Relaxed crystal structures

BrF5 (P-1), relaxed in r2SCAN+rVV10:
{"group": "P-1", "cell": {"a": 5.14, "b": 8.527, "c": 8.644, "alpha": 111.82, "beta": 101.57, "gamma": 99.14}, "sites": [["Br", "2i", 0.021, 0.2845, 0.1919], ["Br", "2i", 0.389, 0.2665, 0.7463], ["F", "2i", 0.0139, 0.7017, 0.6101], ["F", "2i", 0.0372, 0.1599, 0.634], ["F", "2i", 0.1092, 0.5221, 0.7547], ["F", "2i", 0.1424, 0.0968, 0.1804], ["F", "2i", 0.2507, 0.6641, 0.1332], ["F", "2i", 0.3069, 0.309, 0.9522], ["F", "2i", 0.323, 0.847, 0.8925], ["F", "2i", 0.3624, 0.4227, 0.316], ["F", "2i", 0.4112, 0.0679, 0.7455], ["F", "2i", 0.4752, 0.1914, 0.5469]]}

CaBr2F8 (I422), relaxed in r2SCAN+rVV10:
{"group": "I422", "cell": {"a": 5.698, "c": 10.315}, "sites": [["Ca", "2a", 0, 0, 0], ["Br", "4d", 0, 0.5, 0.25], ["F", "16k", 0.1557, 0.3226, 0.1177]]}

Ca(BrO3)2 (P-3), relaxed in r2SCAN:
{"group": "P-3", "cell": {"a": 5.524, "c": 5.46}, "sites": [["Ca", "1a", 0, 0, 0], ["Br", "2d", "1/3", "2/3", 0.3701], ["O", "6g", 0.3088, 0.3799, 0.2479]]}

SrBr2F8 (I-4), relaxed in r2SCAN+rVV10:
{"group": "I-4", "cell": {"a": 9.502, "c": 7.425}, "sites": [["Sr", "2a", 0, 0, 0], ["Sr", "2c", 0, 0.5, 0.25], ["Br", "8g", 0.1672, 0.2301, 0.6257], ["F", "8g", -0.0068, 0.1657, 0.7192], ["F", "8g", 0.0564, 0.7554, 0.2802], ["F", "8g", 0.1006, 0.5887, 0.9568], ["F", "8g", 0.1483, 0.2213, 0.0338]]}

BrF5 (Pnma), relaxed in r2SCAN+rVV10:
{"group": "Pnma", "cell": {"a": 7.797, "b": 6.236, "c": 6.985}, "sites": [["Br", "4c", 0.2442, 0.25, 0.5787], ["F", "4c", 0.1087, 0.25, 0.3852], ["F", "4c", 0.4129, 0.25, 0.4082], ["F", "4c", 0.0453, 0.25, 0.7172], ["F", "8d", 0.2323, 0.5358, 0.5575]]}

BrF5 (P21/c), relaxed in r2SCAN+rVV10:
{"group": "P2_1/n", "cell": {"a": 6.979, "b": 7.831, "c": 6.073, "beta": 92.61}, "sites": [["Br", "4e", 0.5798, 0.2526, 0.2718], ["F", "4e", 0.3911, 0.1193, 0.1983], ["F", "4e", 0.4024, 0.4139, 0.2906], ["F", "4e", 0.7245, 0.0617, 0.2393], ["F", "4e", 0.5334, 0.1887, 0.5475], ["F", "4e", 0.5847, 0.2907, 0.9823]]}
